Relaxed structures: Mo(110) on N-ended MoN(11−20) (δ-MoN structure)

The metal film is strained to fit the substrate, and the learned potential PET-MAD placed it. DFT then relaxed the substrate's upper half and the film's two nearest planes, with the rest of the film rigid.

The substrate's slab alone (24 Mo and 24 N atoms), relaxed in r2SCAN+rVV10:
48
Lattice="0 -5.6299 0 9.9133 0 0 0 0 27.0629" pbc="T T F"
N 1.543 -4.289 5.5
N 6.487 -4.289 5.532
N 3.425 -1.473 5.532
N 8.369 -1.473 5.5
Mo 0.164 -2.909 5.664
Mo 5.072 -2.859 5.676
Mo 9.75 -0.094 5.665
Mo 4.842 -0.044 5.676
Mo 2.514 -5.617 6.649
Mo 7.398 -2.8 6.65
N 4.072 -4.188 6.888
N 9.051 -4.133 6.86
Mo 2.448 -2.816 6.882
N 5.84 -1.372 6.889
N 0.861 -1.318 6.861
Mo 7.464 -0.001 6.88
Mo 9.777 -5.621 8.288
N 1.652 -4.354 8.288
N 6.608 -4.176 8.288
Mo 0.136 -2.806 8.288
Mo 4.957 -2.835 8.288
N 8.261 -1.539 8.288
N 3.305 -1.361 8.288
Mo 4.957 -0.02 8.288
Mo 7.503 -5.621 9.601
Mo 2.41 -2.806 9.601
N 4.139 -4.174 9.745
N 5.774 -1.36 9.746
Mo 2.595 -5.625 9.762
N 9.151 -4.188 9.775
Mo 7.318 -2.81 9.761
N 0.763 -1.372 9.776
N 6.638 -4.321 11.148
N 3.276 -1.507 11.148
Mo 0.042 -5.607 11.199
Mo 4.801 -5.565 11.221
Mo 5.114 -2.75 11.223
Mo 9.873 -2.796 11.2
N 0.992 -4.233 12.443
N 8.924 -1.418 12.44
N 3.951 -4.157 12.51
Mo 2.442 -2.831 12.482
Mo 7.405 -2.824 12.496
N 5.964 -1.343 12.51
Mo 2.511 -0.008 12.497
Mo 7.473 -0.017 12.481
N 7.582 -4.263 13.701
N 2.334 -1.447 13.701

The strained film alone (32 Mo atoms), relaxed in r2SCAN+rVV10:
32
Lattice="0 -5.6299 0 9.9133 0 0 0 0 27.0629" pbc="T T F"
Mo 4.05 -5.179 15.811
Mo 6.529 -4.475 15.811
Mo 9.007 -3.771 15.811
Mo 1.572 -3.067 15.811
Mo 4.05 -2.364 15.811
Mo 6.529 -1.66 15.811
Mo 9.007 -0.956 15.811
Mo 1.572 -0.252 15.811
Mo 7.769 -5.529 17.962
Mo 0.334 -4.826 17.962
Mo 2.812 -4.122 17.962
Mo 5.291 -3.418 17.962
Mo 7.769 -2.715 17.962
Mo 0.334 -2.011 17.962
Mo 2.812 -1.307 17.962
Mo 5.291 -0.603 17.962
Mo 4.05 -5.179 20.195
Mo 6.529 -4.475 20.195
Mo 9.007 -3.772 20.195
Mo 1.572 -3.068 20.195
Mo 4.05 -2.364 20.195
Mo 6.529 -1.66 20.195
Mo 9.007 -0.957 20.195
Mo 1.572 -0.253 20.195
Mo 7.768 -5.531 22.417
Mo 0.333 -4.827 22.417
Mo 2.811 -4.123 22.417
Mo 5.29 -3.42 22.417
Mo 7.768 -2.716 22.417
Mo 0.333 -2.012 22.417
Mo 2.811 -1.308 22.417
Mo 5.29 -0.605 22.417
